Relaxed structures from a DFT study of an adlayer of CN on Al-terminated γ-TiAl(110)

They can include metastable forms and reference structures, such as a clean host or a free molecule. Learned potentials proposed many of the starting structures, and made any amorphous part.

A slab (Al48C8N8Ti36), relaxed in rev-vdW-DF2 with the first 48 atoms held:
100
Lattice="12.1905 0 0 -4.0635 11.2331 0 0 0 25" pbc="T T F"
Al 0 1.404 6
Al 4.064 1.404 6
Al 8.127 1.404 6
Al 0 4.212 6
Al 4.064 4.212 6
Al 8.127 4.212 6
Al 0 7.021 6
Al 4.064 7.021 6
Al 8.127 7.021 6
Al 0 9.829 6
Al 4.064 9.829 6
Al 8.127 9.829 6
Ti 2.032 0 7.404
Ti 6.095 0 7.404
Ti 10.159 0 7.404
Ti 2.032 2.808 7.404
Ti 6.095 2.808 7.404
Ti 10.159 2.808 7.404
Ti -2.032 5.617 7.404
Ti 2.032 5.617 7.404
Ti 6.095 5.617 7.404
Ti -2.032 8.425 7.404
Ti 2.032 8.425 7.404
Ti 6.095 8.425 7.404
Al 0 1.404 8.808
Al 4.064 1.404 8.808
Al 8.127 1.404 8.808
Al 0 4.212 8.808
Al 4.064 4.212 8.808
Al 8.127 4.212 8.808
Al 0 7.021 8.808
Al 4.064 7.021 8.808
Al 8.127 7.021 8.808
Al 0 9.829 8.808
Al 4.064 9.829 8.808
Al 8.127 9.829 8.808
Ti 2.032 0 10.212
Ti 6.095 0 10.212
Ti 10.159 0 10.212
Ti 2.032 2.808 10.212
Ti 6.095 2.808 10.212
Ti 10.159 2.808 10.212
Ti -2.032 5.617 10.212
Ti 2.032 5.617 10.212
Ti 6.095 5.617 10.212
Ti -2.032 8.425 10.212
Ti 2.032 8.425 10.212
Ti 6.095 8.425 10.212
Al 8.055 1.406 11.604
Al 4.124 4.158 11.559
Al 8.046 4.198 11.563
Al 4.116 7.067 11.596
Al 8.092 7.119 11.635
Al 4.038 9.812 11.628
Al -0.024 1.421 11.723
Al 4.097 1.372 11.675
Al -0.051 4.219 11.739
Al 0.072 6.958 11.687
Al 0.042 9.78 11.708
Al 8.139 9.875 11.691
Ti 10.055 0.062 12.947
Ti 2.295 5.528 12.893
Ti 6.097 5.678 12.897
Ti 6.053 2.838 13.021
Ti 9.943 2.822 13.01
Ti 9.87 5.566 12.981
Ti 2.181 0.022 13.077
Ti 2.069 2.887 13.095
Ti 6.041 8.548 13.058
Ti 2.089 11.166 13.113
Ti 2.181 8.278 13.17
Ti -1.625 8.199 13.458
C 1.192 4.622 14.448
Al 7.977 4.26 14.456
Al 11.568 1.505 14.643
Al 8.042 1.574 14.612
Al -0.749 4.216 14.649
N 2.47 4.229 14.621
Al 4.297 4.435 14.641
Al 0.565 6.59 14.643
Al 7.846 6.935 14.559
N -2.53 9.881 14.555
Al 7.855 10.122 14.579
C 1.316 1.448 14.682
C -1.322 6.314 14.685
Al 4.466 7.021 14.693
C -1.236 9.877 14.673
Al 4.4 1.314 14.759
N 2.562 1.392 14.826
N -2.511 6.947 14.759
Al 4.116 9.723 14.908
C 6.617 2.968 14.994
N 3.03 8.187 15.119
C 5.692 8.576 15.132
C 1.672 11.151 15.114
N 7.141 0.013 15.161
N 5.241 2.927 15.181
N 7.061 8.534 15.151
Al 0.563 9.579 15.163
C 1.676 7.989 15.294

A slab (Al48C8N8Ti36), relaxed in rev-vdW-DF2 with the first 48 atoms held:
100
Lattice="12.1905 0 0 -4.0635 11.2331 0 0 0 25" pbc="T T F"
Al 0 1.404 6
Al 4.064 1.404 6
Al 8.127 1.404 6
Al 0 4.212 6
Al 4.064 4.212 6
Al 8.127 4.212 6
Al 0 7.021 6
Al 4.064 7.021 6
Al 8.127 7.021 6
Al 0 9.829 6
Al 4.064 9.829 6
Al 8.127 9.829 6
Ti 2.032 0 7.404
Ti 6.095 0 7.404
Ti 10.159 0 7.404
Ti 2.032 2.808 7.404
Ti 6.095 2.808 7.404
Ti 10.159 2.808 7.404
Ti -2.032 5.617 7.404
Ti 2.032 5.617 7.404
Ti 6.095 5.617 7.404
Ti -2.032 8.425 7.404
Ti 2.032 8.425 7.404
Ti 6.095 8.425 7.404
Al 0 1.404 8.808
Al 4.064 1.404 8.808
Al 8.127 1.404 8.808
Al 0 4.212 8.808
Al 4.064 4.212 8.808
Al 8.127 4.212 8.808
Al 0 7.021 8.808
Al 4.064 7.021 8.808
Al 8.127 7.021 8.808
Al 0 9.829 8.808
Al 4.064 9.829 8.808
Al 8.127 9.829 8.808
Ti 2.032 0 10.212
Ti 6.095 0 10.212
Ti 10.159 0 10.212
Ti 2.032 2.808 10.212
Ti 6.095 2.808 10.212
Ti 10.159 2.808 10.212
Ti -2.032 5.617 10.212
Ti 2.032 5.617 10.212
Ti 6.095 5.617 10.212
Ti -2.032 8.425 10.212
Ti 2.032 8.425 10.212
Ti 6.095 8.425 10.212
Al 0.066 1.375 11.57
Al 8.147 1.474 11.626
Al 3.991 4.202 11.61
Al 0.057 4.283 11.628
Al 4.094 7.015 11.611
Al 8.062 9.795 11.604
Al 4.087 9.873 11.584
Al 3.983 1.323 11.673
Al 8.059 6.932 11.702
Al 0.027 7.088 11.679
Al -0.001 9.825 11.742
Al 8.224 4.184 11.929
Ti 10.141 0.002 12.835
Ti 10.504 2.73 13.031
Ti 5.856 2.751 12.961
Ti 2.058 5.731 12.965
Ti -2.253 8.459 13.016
Ti 2.249 8.502 13.016
Ti -2.198 11.124 13.038
Ti 1.986 2.808 13.111
Ti 5.959 5.468 13.061
Ti 6.038 8.424 13.058
Ti -1.923 5.755 13.352
Ti 6.493 0.186 13.585
C 9.28 3.89 14.282
Al 8.616 1.639 14.424
N 10.613 4.192 14.529
N 10.512 1.328 14.571
Al 4.095 6.967 14.576
Al 0.588 7.147 14.592
Al 7.865 9.929 14.592
Al 3.656 1.24 14.679
Al 0.26 1.306 14.684
N 5.483 1.535 14.704
Al 3.717 4.329 14.671
Al 0.282 4.395 14.651
Al 7.805 6.898 14.681
N -2.581 7.155 14.721
C -1.305 7.645 14.681
C 1.322 9.338 14.678
Al -0.603 9.741 14.664
N 2.613 9.761 14.713
C 6.737 2.068 14.845
Al 7.44 3.922 14.856
Al 4.509 10.083 14.85
C 5.326 5.345 15.012
C 6.281 11.221 14.974
C 5.409 8.392 15.087
N 6.804 8.388 15.071
N 2.741 2.796 15.25
C 1.352 2.847 15.253
N 6.686 5.513 15.279

A slab (Al48C10N10Ti36), relaxed in rev-vdW-DF2 with the first 48 atoms held:
104
Lattice="12.1905 0 0 -4.0635 11.2331 0 0 0 25" pbc="T T F"
Al 0 1.404 6
Al 4.064 1.404 6
Al 8.127 1.404 6
Al 0 4.212 6
Al 4.064 4.212 6
Al 8.127 4.212 6
Al 0 7.021 6
Al 4.064 7.021 6
Al 8.127 7.021 6
Al 0 9.829 6
Al 4.064 9.829 6
Al 8.127 9.829 6
Ti 2.032 0 7.404
Ti 6.095 0 7.404
Ti 10.159 0 7.404
Ti 2.032 2.808 7.404
Ti 6.095 2.808 7.404
Ti 10.159 2.808 7.404
Ti -2.032 5.617 7.404
Ti 2.032 5.617 7.404
Ti 6.095 5.617 7.404
Ti -2.032 8.425 7.404
Ti 2.032 8.425 7.404
Ti 6.095 8.425 7.404
Al 0 1.404 8.808
Al 4.064 1.404 8.808
Al 8.127 1.404 8.808
Al 0 4.212 8.808
Al 4.064 4.212 8.808
Al 8.127 4.212 8.808
Al 0 7.021 8.808
Al 4.064 7.021 8.808
Al 8.127 7.021 8.808
Al 0 9.829 8.808
Al 4.064 9.829 8.808
Al 8.127 9.829 8.808
Ti 2.032 0 10.212
Ti 6.095 0 10.212
Ti 10.159 0 10.212
Ti 2.032 2.808 10.212
Ti 6.095 2.808 10.212
Ti 10.159 2.808 10.212
Ti -2.032 5.617 10.212
Ti 2.032 5.617 10.212
Ti 6.095 5.617 10.212
Ti -2.032 8.425 10.212
Ti 2.032 8.425 10.212
Ti 6.095 8.425 10.212
Al 8.038 9.833 11.535
Al 4.012 1.331 11.647
Al 0.067 1.381 11.569
Al 8.184 1.461 11.644
Al 3.999 4.223 11.614
Al 4.091 7.018 11.641
Al 4.098 9.858 11.602
Al 0.068 4.283 11.668
Al 8.039 6.924 11.702
Al -0.012 9.81 11.676
Al 0.013 7.083 11.775
Al 8.191 4.178 11.874
Ti -2.076 11.161 12.95
Ti 6.105 11.159 12.867
Ti 5.853 2.744 12.959
Ti 10.469 2.685 13.017
Ti -2.457 8.538 13.036
Ti 2.176 8.529 12.987
Ti 2.042 2.797 13.069
Ti 5.942 5.452 13.098
Ti 2.141 5.742 13.079
Ti 6.058 8.396 13.14
Ti -1.953 5.742 13.332
Ti 6.469 0.17 13.492
C 9.346 3.86 14.327
Al -0.439 9.531 14.431
Al 8.678 1.523 14.503
N 10.663 4.183 14.531
C -1.278 7.608 14.472
Al 0.307 1.246 14.555
N 10.61 1.284 14.562
N 2.605 9.788 14.639
Al 3.694 1.219 14.726
N 5.504 1.471 14.695
Al 0.296 4.24 14.679
Al 7.828 6.876 14.713
N -2.568 7.148 14.701
C 6.781 1.981 14.796
Al 7.496 3.857 14.763
Al 3.873 4.211 14.778
Al 4.166 6.896 14.812
Al 0.631 7.283 14.828
Al 4.478 10.044 14.819
C -2.776 10.649 14.811
C 1.435 9.089 14.886
C 6.181 11.21 15.032
C 1.432 2.706 15.111
C 5.43 5.322 15.116
C 2.622 5.723 15.129
Al 7.669 9.883 15.064
N -1.402 10.952 15.111
N 2.812 2.744 15.233
C 5.378 8.376 15.173
N 6.786 5.439 15.293
N 6.769 8.288 15.254
N 1.282 5.677 15.365

A slab (Al48C10N10Ti36), relaxed in rev-vdW-DF2 with the first 48 atoms held:
104
Lattice="12.1905 0 0 -4.0635 11.2331 0 0 0 25" pbc="T T F"
Al 0 1.404 6
Al 4.064 1.404 6
Al 8.127 1.404 6
Al 0 4.212 6
Al 4.064 4.212 6
Al 8.127 4.212 6
Al 0 7.021 6
Al 4.064 7.021 6
Al 8.127 7.021 6
Al 0 9.829 6
Al 4.064 9.829 6
Al 8.127 9.829 6
Ti 2.032 0 7.404
Ti 6.095 0 7.404
Ti 10.159 0 7.404
Ti 2.032 2.808 7.404
Ti 6.095 2.808 7.404
Ti 10.159 2.808 7.404
Ti -2.032 5.617 7.404
Ti 2.032 5.617 7.404
Ti 6.095 5.617 7.404
Ti -2.032 8.425 7.404
Ti 2.032 8.425 7.404
Ti 6.095 8.425 7.404
Al 0 1.404 8.808
Al 4.064 1.404 8.808
Al 8.127 1.404 8.808
Al 0 4.212 8.808
Al 4.064 4.212 8.808
Al 8.127 4.212 8.808
Al 0 7.021 8.808
Al 4.064 7.021 8.808
Al 8.127 7.021 8.808
Al 0 9.829 8.808
Al 4.064 9.829 8.808
Al 8.127 9.829 8.808
Ti 2.032 0 10.212
Ti 6.095 0 10.212
Ti 10.159 0 10.212
Ti 2.032 2.808 10.212
Ti 6.095 2.808 10.212
Ti 10.159 2.808 10.212
Ti -2.032 5.617 10.212
Ti 2.032 5.617 10.212
Ti 6.095 5.617 10.212
Ti -2.032 8.425 10.212
Ti 2.032 8.425 10.212
Ti 6.095 8.425 10.212
Al 0.061 1.4 11.596
Al 4.002 4.211 11.606
Al 0.052 4.283 11.648
Al 4.133 7.002 11.588
Al 8.063 9.81 11.584
Al 4.12 9.896 11.572
Al 3.955 1.303 11.715
Al 8.155 1.457 11.66
Al 8.021 6.941 11.691
Al 0.028 7.061 11.663
Al 8.138 4.176 11.826
Al 0.01 9.813 11.848
Ti 2.34 8.485 12.919
Ti 6.124 11.209 12.865
Ti 5.822 2.749 12.981
Ti 10.423 2.735 13.022
Ti 2.163 5.759 13.003
Ti -2.287 8.456 12.978
Ti 1.993 2.86 13.089
Ti 5.936 5.465 13.107
Ti 6.036 8.436 13.131
Ti -2.248 11.119 13.129
Ti 10.101 5.738 13.263
Ti 6.34 0.134 13.52
C 9.338 3.979 14.321
Al 0.44 7.351 14.383
Al 8.598 1.496 14.454
C 1.24 9.311 14.495
N 10.51 1.354 14.594
N 10.652 4.236 14.553
N 9.562 7.132 14.636
N 2.566 9.713 14.616
Al 3.654 1.318 14.738
Al 0.199 1.464 14.686
Al 7.488 3.881 14.747
Al 0.26 4.418 14.684
Al 7.762 6.893 14.724
N 5.465 1.49 14.754
C 6.744 2.002 14.778
Al 3.802 4.331 14.778
Al 4.198 6.969 14.818
C -1.421 7.77 14.784
Al 4.423 10.061 14.783
Al -0.66 9.591 14.866
C 10.18 0.021 15.008
C 2.565 5.933 15.043
Al 7.667 9.994 15.026
C 1.388 2.918 15.118
C 5.39 5.353 15.125
C -2.9 11.014 15.111
N 2.769 2.854 15.229
N 1.218 5.924 15.236
C 5.39 8.444 15.167
N 6.791 8.375 15.2
N 6.747 5.447 15.311
N -1.498 11.138 15.287

A slab (Al48C10N10Ti36), relaxed in rev-vdW-DF2 with the first 48 atoms held:
104
Lattice="12.1905 0 0 -4.0635 11.2331 0 0 0 25" pbc="T T F"
Al 0 1.404 6
Al 4.064 1.404 6
Al 8.127 1.404 6
Al 0 4.212 6
Al 4.064 4.212 6
Al 8.127 4.212 6
Al 0 7.021 6
Al 4.064 7.021 6
Al 8.127 7.021 6
Al 0 9.829 6
Al 4.064 9.829 6
Al 8.127 9.829 6
Ti 2.032 0 7.404
Ti 6.095 0 7.404
Ti 10.159 0 7.404
Ti 2.032 2.808 7.404
Ti 6.095 2.808 7.404
Ti 10.159 2.808 7.404
Ti -2.032 5.617 7.404
Ti 2.032 5.617 7.404
Ti 6.095 5.617 7.404
Ti -2.032 8.425 7.404
Ti 2.032 8.425 7.404
Ti 6.095 8.425 7.404
Al 0 1.404 8.808
Al 4.064 1.404 8.808
Al 8.127 1.404 8.808
Al 0 4.212 8.808
Al 4.064 4.212 8.808
Al 8.127 4.212 8.808
Al 0 7.021 8.808
Al 4.064 7.021 8.808
Al 8.127 7.021 8.808
Al 0 9.829 8.808
Al 4.064 9.829 8.808
Al 8.127 9.829 8.808
Ti 2.032 0 10.212
Ti 6.095 0 10.212
Ti 10.159 0 10.212
Ti 2.032 2.808 10.212
Ti 6.095 2.808 10.212
Ti 10.159 2.808 10.212
Ti -2.032 5.617 10.212
Ti 2.032 5.617 10.212
Ti 6.095 5.617 10.212
Ti -2.032 8.425 10.212
Ti 2.032 8.425 10.212
Ti 6.095 8.425 10.212
Al 8.08 1.415 11.607
Al 8.066 4.205 11.553
Al 0.084 6.949 11.592
Al 8.136 7.116 11.637
Al 3.995 9.805 11.617
Al 8.164 9.911 11.609
Al -0.039 1.39 11.735
Al 4.087 1.38 11.692
Al -0.076 4.207 11.678
Al 4.11 4.194 11.655
Al 4.099 7.062 11.67
Al 0.046 9.751 11.67
Ti 2.139 5.612 12.9
Ti 6.145 8.605 12.896
Ti 6.173 2.885 12.952
Ti 9.852 5.543 12.956
Ti 5.86 11.204 13
Ti 9.951 2.823 13.115
Ti 6.158 5.743 13.063
Ti -1.851 11.043 13.12
Ti 2.064 11.208 13.093
Ti 2.106 8.338 13.257
Ti 1.594 2.908 13.47
Ti -1.471 7.89 13.512
N -2.564 9.374 14.438
Al 8.065 10.325 14.43
C 1.193 1.073 14.48
N 2.511 1.374 14.531
Al 4.316 1.372 14.549
N 2.62 4.359 14.502
Al 7.985 1.587 14.648
Al -0.542 4.311 14.589
Al 4.454 7.419 14.588
C -1.268 9.605 14.608
Al 4.398 4.408 14.706
C 1.322 4.753 14.683
Al 8.019 7.339 14.666
Al 11.493 1.419 14.784
C -1.246 6.185 14.754
N 9.605 6.45 14.803
C 5.672 9.126 14.785
C 6.537 2.946 14.941
Al 7.915 4.374 14.884
N 7.024 8.877 14.955
Al 3.997 9.989 14.983
C 5.613 0.004 15.114
C 9.341 3.065 15.147
C 5.535 5.914 15.087
Al 0.626 6.589 15.057
N 5.217 2.851 15.21
N 6.916 5.922 15.188
N 2.998 8.409 15.158
Al 0.476 9.657 15.258
N 6.953 0.165 15.372
N 10.672 2.959 15.405
C 1.654 8.132 15.383

A slab (Al48C10N10Ti36), relaxed in rev-vdW-DF2 with the first 48 atoms held:
104
Lattice="12.1905 0 0 -4.0635 11.2331 0 0 0 25" pbc="T T F"
Al 0 1.404 6
Al 4.064 1.404 6
Al 8.127 1.404 6
Al 0 4.212 6
Al 4.064 4.212 6
Al 8.127 4.212 6
Al 0 7.021 6
Al 4.064 7.021 6
Al 8.127 7.021 6
Al 0 9.829 6
Al 4.064 9.829 6
Al 8.127 9.829 6
Ti 2.032 0 7.404
Ti 6.095 0 7.404
Ti 10.159 0 7.404
Ti 2.032 2.808 7.404
Ti 6.095 2.808 7.404
Ti 10.159 2.808 7.404
Ti -2.032 5.617 7.404
Ti 2.032 5.617 7.404
Ti 6.095 5.617 7.404
Ti -2.032 8.425 7.404
Ti 2.032 8.425 7.404
Ti 6.095 8.425 7.404
Al 0 1.404 8.808
Al 4.064 1.404 8.808
Al 8.127 1.404 8.808
Al 0 4.212 8.808
Al 4.064 4.212 8.808
Al 8.127 4.212 8.808
Al 0 7.021 8.808
Al 4.064 7.021 8.808
Al 8.127 7.021 8.808
Al 0 9.829 8.808
Al 4.064 9.829 8.808
Al 8.127 9.829 8.808
Ti 2.032 0 10.212
Ti 6.095 0 10.212
Ti 10.159 0 10.212
Ti 2.032 2.808 10.212
Ti 6.095 2.808 10.212
Ti 10.159 2.808 10.212
Ti -2.032 5.617 10.212
Ti 2.032 5.617 10.212
Ti 6.095 5.617 10.212
Ti -2.032 8.425 10.212
Ti 2.032 8.425 10.212
Ti 6.095 8.425 10.212
Al 8.098 9.803 11.542
Al 0.103 1.373 11.574
Al 4.037 1.351 11.572
Al 8.103 4.165 11.647
Al 3.994 4.251 11.594
Al 0.008 9.79 11.639
Al 4.091 9.867 11.636
Al 8.193 1.441 11.674
Al 0.065 4.253 11.704
Al 4.081 7.045 11.666
Al 8.062 6.955 11.663
Al -0.146 7.026 12.045
Ti 5.812 2.79 12.899
Ti -1.984 11.139 12.902
Ti 6.096 11.141 12.924
Ti 5.998 5.499 13.02
Ti 2.087 8.553 12.988
Ti 10.456 2.57 13.051
Ti 2.09 2.757 13.067
Ti 2.183 5.732 13.111
Ti 6.132 8.381 13.171
Ti -2.392 8.466 13.18
Ti 10.051 5.377 13.335
Ti 6.411 0.228 13.427
C -1.217 7.098 14.241
Al 7.71 3.916 14.416
N 10.77 1.106 14.471
Al 0.438 1.206 14.465
N 9.615 6.928 14.535
Al -0.222 9.922 14.464
Al 3.898 1.256 14.557
C 6.954 2.019 14.574
N -1.388 4.011 14.617
N 2.555 9.858 14.608
Al 4.432 9.991 14.648
C -3.183 10.481 14.613
N 5.638 1.732 14.707
C 9.533 3.552 14.737
N -2.053 9.758 14.659
Al 0.404 4.215 14.752
Al 3.919 4.153 14.819
Al 4.225 6.84 14.757
Al 7.806 6.858 14.797
Al 0.599 7.312 14.896
Al 8.838 1.636 14.963
C 5.512 5.26 15.037
C 1.471 9.036 14.951
C 2.703 5.691 15.129
C 10.019 0.092 15.238
C 1.516 2.674 15.16
N 6.859 5.31 15.238
C 6.58 8.279 15.235
N 5.162 8.369 15.2
N 2.887 2.648 15.26
N 1.354 5.704 15.328
Al 7.336 9.984 15.514

A slab (Al48C12N12Ti36), relaxed in rev-vdW-DF2 with the first 48 atoms held:
108
Lattice="12.1905 0 0 -4.0635 11.2331 0 0 0 25" pbc="T T F"
Al 0 1.404 6
Al 4.064 1.404 6
Al 8.127 1.404 6
Al 0 4.212 6
Al 4.064 4.212 6
Al 8.127 4.212 6
Al 0 7.021 6
Al 4.064 7.021 6
Al 8.127 7.021 6
Al 0 9.829 6
Al 4.064 9.829 6
Al 8.127 9.829 6
Ti 2.032 0 7.404
Ti 6.095 0 7.404
Ti 10.159 0 7.404
Ti 2.032 2.808 7.404
Ti 6.095 2.808 7.404
Ti 10.159 2.808 7.404
Ti -2.032 5.617 7.404
Ti 2.032 5.617 7.404
Ti 6.095 5.617 7.404
Ti -2.032 8.425 7.404
Ti 2.032 8.425 7.404
Ti 6.095 8.425 7.404
Al 0 1.404 8.808
Al 4.064 1.404 8.808
Al 8.127 1.404 8.808
Al 0 4.212 8.808
Al 4.064 4.212 8.808
Al 8.127 4.212 8.808
Al 0 7.021 8.808
Al 4.064 7.021 8.808
Al 8.127 7.021 8.808
Al 0 9.829 8.808
Al 4.064 9.829 8.808
Al 8.127 9.829 8.808
Ti 2.032 0 10.212
Ti 6.095 0 10.212
Ti 10.159 0 10.212
Ti 2.032 2.808 10.212
Ti 6.095 2.808 10.212
Ti 10.159 2.808 10.212
Ti -2.032 5.617 10.212
Ti 2.032 5.617 10.212
Ti 6.095 5.617 10.212
Ti -2.032 8.425 10.212
Ti 2.032 8.425 10.212
Ti 6.095 8.425 10.212
Al 8.027 4.232 11.531
Al 8.021 1.317 11.6
Al 0.09 6.966 11.604
Al 4.069 7.03 11.609
Al 4.016 9.859 11.575
Al -0.029 1.392 11.715
Al 4.093 1.413 11.738
Al -0.016 4.19 11.672
Al 4.113 4.198 11.686
Al 8.159 7.043 11.671
Al 0.039 9.802 11.719
Al 8.164 9.803 11.654
Ti 9.88 2.651 12.754
Ti 5.974 8.524 12.813
Ti 2.168 5.585 12.966
Ti 6.12 2.972 13.13
Ti 6.132 5.787 13.118
Ti 2.106 8.384 13.065
Ti -2.095 11.076 13.137
Ti 6.178 0.013 13.155
Ti -1.782 7.914 13.272
Ti 5.941 11.099 13.3
Ti 1.979 2.901 13.406
Ti 9.643 5.183 13.421
Al -0.476 1.943 14.416
N -1.445 9.562 14.386
N 2.523 1.29 14.519
Al 4.307 1.524 14.509
Al 0.54 6.865 14.549
C -2.793 9.382 14.483
C 9.206 3.45 14.589
N 10.603 3.507 14.552
Al 4.207 7.511 14.552
Al 8.028 7.712 14.624
Al 0.323 9.8 14.598
N 2.488 4.375 14.688
C 1.203 4.878 14.738
C 5.449 9.153 14.709
N 6.779 9.24 14.688
C 1.228 1.118 14.845
Al 8.015 1.749 14.778
Al 4.314 4.581 14.824
C -1.316 6.434 14.75
N 9.511 6.577 14.808
C 5.475 6.131 15.085
C 2.679 8.66 15.099
N 5.277 0.105 15.216
N 5.19 2.991 15.205
C 6.553 3.135 15.193
N 6.875 6.229 15.2
C 6.599 0.263 15.291
N 1.346 8.4 15.257
Al 8.15 10.657 15.255
C 10.627 0.6 15.438
N 9.33 0.435 15.459
Al 3.978 10.19 15.463
Al 7.828 4.613 15.554
Al -0.591 4.733 15.55
C 9.328 4.712 17.017
N -1.69 4.679 17.157

A slab (Al48C12N12Ti36), relaxed in rev-vdW-DF2 with the first 48 atoms held:
108
Lattice="12.1905 0 0 -4.0635 11.2331 0 0 0 25" pbc="T T F"
Al 0 1.404 6
Al 4.064 1.404 6
Al 8.127 1.404 6
Al 0 4.212 6
Al 4.064 4.212 6
Al 8.127 4.212 6
Al 0 7.021 6
Al 4.064 7.021 6
Al 8.127 7.021 6
Al 0 9.829 6
Al 4.064 9.829 6
Al 8.127 9.829 6
Ti 2.032 0 7.404
Ti 6.095 0 7.404
Ti 10.159 0 7.404
Ti 2.032 2.808 7.404
Ti 6.095 2.808 7.404
Ti 10.159 2.808 7.404
Ti -2.032 5.617 7.404
Ti 2.032 5.617 7.404
Ti 6.095 5.617 7.404
Ti -2.032 8.425 7.404
Ti 2.032 8.425 7.404
Ti 6.095 8.425 7.404
Al 0 1.404 8.808
Al 4.064 1.404 8.808
Al 8.127 1.404 8.808
Al 0 4.212 8.808
Al 4.064 4.212 8.808
Al 8.127 4.212 8.808
Al 0 7.021 8.808
Al 4.064 7.021 8.808
Al 8.127 7.021 8.808
Al 0 9.829 8.808
Al 4.064 9.829 8.808
Al 8.127 9.829 8.808
Ti 2.032 0 10.212
Ti 6.095 0 10.212
Ti 10.159 0 10.212
Ti 2.032 2.808 10.212
Ti 6.095 2.808 10.212
Ti 10.159 2.808 10.212
Ti -2.032 5.617 10.212
Ti 2.032 5.617 10.212
Ti 6.095 5.617 10.212
Ti -2.032 8.425 10.212
Ti 2.032 8.425 10.212
Ti 6.095 8.425 10.212
Al 0.035 7.135 11.43
Al -0.029 4.202 11.549
Al 3.941 4.231 11.499
Al 0.084 1.361 11.635
Al 4.013 1.35 11.614
Al 8.156 1.401 11.609
Al 4.063 7.01 11.61
Al 8.062 4.14 11.661
Al 8.177 6.961 11.71
Al 0.071 9.839 11.736
Al 4.098 9.801 11.686
Al 8.112 9.776 11.666
Ti 10.312 2.678 12.841
Ti 10.21 0.004 13.027
Ti 5.676 3.038 12.978
Ti 6.137 5.601 12.992
Ti 2.1 8.22 13.019
Ti 6.078 8.302 13.106
Ti -2.093 11.111 13.091
Ti 6.294 0.257 13.195
Ti 1.961 3.059 13.173
Ti -1.751 8.024 13.257
Ti 9.885 5.055 13.509
Al 0.529 5.868 13.563
Ti 3.185 5.454 13.85
N 2.79 9.833 14.273
C 1.435 1.33 14.429
N -2.55 9.549 14.352
C 1.449 9.819 14.408
N 2.766 1.45 14.496
Al 4.121 0.023 14.614
Al 8.502 1.498 14.558
C 6.65 1.963 14.557
C 5.186 4.623 14.579
N 9.699 6.673 14.646
Al 7.859 6.773 14.647
C -1.218 9.687 14.595
Al 7.889 9.944 14.641
N 5.315 1.607 14.721
C 9.312 3.338 14.678
Al 7.448 3.897 14.728
Al -0.324 1.903 14.802
N 10.7 3.496 14.842
C 1.24 4.339 14.82
Al 4.536 9.736 14.752
C -1.092 6.554 14.863
C 1.876 7.005 14.912
Al 3.973 2.958 15.004
Al 0.211 8.298 15.014
C 10.792 0.293 15.079
N 2.494 4.041 15.139
C 5.703 8.228 15.203
N 7.098 8.374 15.19
N 9.429 0.078 15.263
N 6.439 5.363 15.317
N 3.067 6.857 15.372
Al 4.904 6.527 15.472
Al -0.471 4.833 15.783
C -0.644 4.668 17.713
N -0.744 4.555 18.868

A slab (Al48C12N12Ti36), relaxed in rev-vdW-DF2 with the first 48 atoms held:
108
Lattice="12.1905 0 0 -4.0635 11.2331 0 0 0 25" pbc="T T F"
Al 0 1.404 6
Al 4.064 1.404 6
Al 8.127 1.404 6
Al 0 4.212 6
Al 4.064 4.212 6
Al 8.127 4.212 6
Al 0 7.021 6
Al 4.064 7.021 6
Al 8.127 7.021 6
Al 0 9.829 6
Al 4.064 9.829 6
Al 8.127 9.829 6
Ti 2.032 0 7.404
Ti 6.095 0 7.404
Ti 10.159 0 7.404
Ti 2.032 2.808 7.404
Ti 6.095 2.808 7.404
Ti 10.159 2.808 7.404
Ti -2.032 5.617 7.404
Ti 2.032 5.617 7.404
Ti 6.095 5.617 7.404
Ti -2.032 8.425 7.404
Ti 2.032 8.425 7.404
Ti 6.095 8.425 7.404
Al 0 1.404 8.808
Al 4.064 1.404 8.808
Al 8.127 1.404 8.808
Al 0 4.212 8.808
Al 4.064 4.212 8.808
Al 8.127 4.212 8.808
Al 0 7.021 8.808
Al 4.064 7.021 8.808
Al 8.127 7.021 8.808
Al 0 9.829 8.808
Al 4.064 9.829 8.808
Al 8.127 9.829 8.808
Ti 2.032 0 10.212
Ti 6.095 0 10.212
Ti 10.159 0 10.212
Ti 2.032 2.808 10.212
Ti 6.095 2.808 10.212
Ti 10.159 2.808 10.212
Ti -2.032 5.617 10.212
Ti 2.032 5.617 10.212
Ti 6.095 5.617 10.212
Ti -2.032 8.425 10.212
Ti 2.032 8.425 10.212
Ti 6.095 8.425 10.212
Al 3.954 9.81 11.539
Al 0.041 1.304 11.64
Al 8.053 1.397 11.634
Al 4.116 4.188 11.608
Al 8.073 4.178 11.551
Al 0.096 6.964 11.578
Al 4.076 7.043 11.568
Al 4.058 1.402 11.685
Al -0.043 4.19 11.709
Al 8.178 7.007 11.669
Al 0.037 9.767 11.659
Al 8.156 9.796 11.663
Ti 6.006 8.437 12.842
Ti 2.24 5.577 12.871
Ti 10.18 2.389 13.035
Ti 6.107 2.956 13.04
Ti 6.119 5.735 13.041
Ti 6.053 0.044 13.115
Ti 2.078 8.388 13.099
Ti -1.941 10.954 13.098
Ti 5.647 11.001 13.114
Ti -1.773 7.779 13.275
Ti 1.707 2.829 13.351
Ti 9.777 4.993 13.397
N 2.46 1.215 14.43
Al 0.479 6.759 14.389
N -1.494 9.437 14.427
C 1.1 1.078 14.5
Al 4.216 1.513 14.547
N 2.443 4.332 14.537
C 1.112 4.744 14.458
Al 4.132 7.393 14.463
C -2.826 9.252 14.465
Al 7.984 10.609 14.572
C 9.212 3.345 14.736
Al 4.25 4.562 14.705
Al 8.035 7.623 14.659
Al 7.877 1.699 14.826
N 10.593 3.476 14.841
C -1.36 6.344 14.838
N 9.459 6.422 14.777
C 5.429 8.97 14.804
N 6.734 9.075 14.792
Al 0.253 9.692 14.786
C 10.511 0.639 14.859
C 5.445 6.099 15.031
C 5.347 0.06 15.13
N 9.216 0.352 15.111
C 6.434 3.085 15.07
Al 7.698 4.564 15.081
N 2.803 8.539 15.129
N 5.076 2.995 15.21
N 6.809 6.204 15.197
C 1.47 8.223 15.179
N 6.675 0.199 15.285
Al -0.409 1.989 15.319
Al 3.892 10.095 15.257
Al -0.484 4.754 15.596
C -0.05 2.974 17.094
N -0.079 4.106 17.443
